Relaxed crystal structures

NaNiF4 (C2), relaxed in r2SCAN+U:
{"group": "C2", "cell": {"a": 5.174, "b": 9.134, "c": 9.432, "beta": 90.48}, "sites": [["Na", "2a", 0, 0, 0], ["Na", "4c", 0.0002, 0.3362, 0.2504], ["Ni", "2a", 0, 0.6689, 0], ["Ni", "2b", 0, 0.0078, 0.5], ["Ni", "2b", 0, 0.6787, 0.5], ["F", "4c", 0.1319, 0.5307, 0.8895], ["F", "4c", 0.1393, 0.8475, 0.3904], ["F", "4c", 0.14, 0.8049, 0.8903], ["F", "4c", 0.1714, 0.1556, 0.3899], ["F", "4c", 0.2077, 0.5156, 0.3955], ["F", "4c", 0.2189, 0.1707, 0.8908]]}

NaNiF4 (P312), relaxed in r2SCAN+U:
{"group": "P312", "cell": {"a": 5.248, "c": 9.402}, "sites": [["Na", "1a", 0, 0, 0], ["Na", "2h", "1/3", "2/3", 0.2501], ["Ni", "1b", 0, 0, 0.5], ["Ni", "1e", "2/3", "1/3", 0], ["Ni", "1f", "2/3", "1/3", 0.5], ["F", "6l", 0.3175, 0.0189, 0.6084], ["F", "6l", 0.3933, 0.0559, 0.1098]]}

Na2Ni2F9 (R3), relaxed in r2SCAN+U:
{"group": "R3", "cell": {"a": 5.105, "c": 20.449}, "sites": [["Ni", "3a", 0, 0, 0], ["Ni", "3a", 0, 0, 0.7727], ["Na", "3a", 0, 0, 0.2047], ["Na", "3a", 0, 0, 0.5746], ["F", "9b", 0.3483, 0.2795, 0.0569], ["F", "9b", 0.6738, 0.7346, 0.9517], ["F", "9b", 0.9734, 0.3918, 0.1557]]}

Na5Ni2F12 (C2), relaxed in r2SCAN+U:
{"group": "C2", "cell": {"a": 5.43, "b": 9.543, "c": 9.291, "beta": 91.18}, "sites": [["Na", "2a", 0, 0, 0], ["Na", "4c", 0.0014, 0.3413, 0.7647], ["Na", "4c", 0.0062, 0.6729, 0.6931], ["Ni", "2a", 0, 0.6718, 0], ["Ni", "2b", 0, 0.0055, 0.5], ["F", "4c", 0.1225, 0.1406, 0.3904], ["F", "4c", 0.1372, 0.8746, 0.3911], ["F", "4c", 0.1398, 0.5321, 0.8778], ["F", "4c", 0.1433, 0.8107, 0.8784], ["F", "4c", 0.2273, 0.5017, 0.3907], ["F", "4c", 0.2315, 0.172, 0.8849]]}

NaNiF4 (C2), relaxed in r2SCAN+U:
{"group": "C2", "cell": {"a": 5.29, "b": 8.946, "c": 9.43, "beta": 90.71}, "sites": [["Na", "2a", 0, 0, 0], ["Na", "4c", 0.0013, 0.6704, 0.2503], ["Ni", "2a", 0, 0.3362, 0], ["Ni", "2b", 0, 0.0084, 0.5], ["Ni", "2b", 0, 0.3458, 0.5], ["F", "4c", 0.1354, 0.1612, 0.6057], ["F", "4c", 0.1381, 0.4767, 0.1089], ["F", "4c", 0.1435, 0.1982, 0.1099], ["F", "4c", 0.1626, 0.8637, 0.6052], ["F", "4c", 0.1843, 0.4958, 0.6129], ["F", "4c", 0.2304, 0.8332, 0.1105]]}
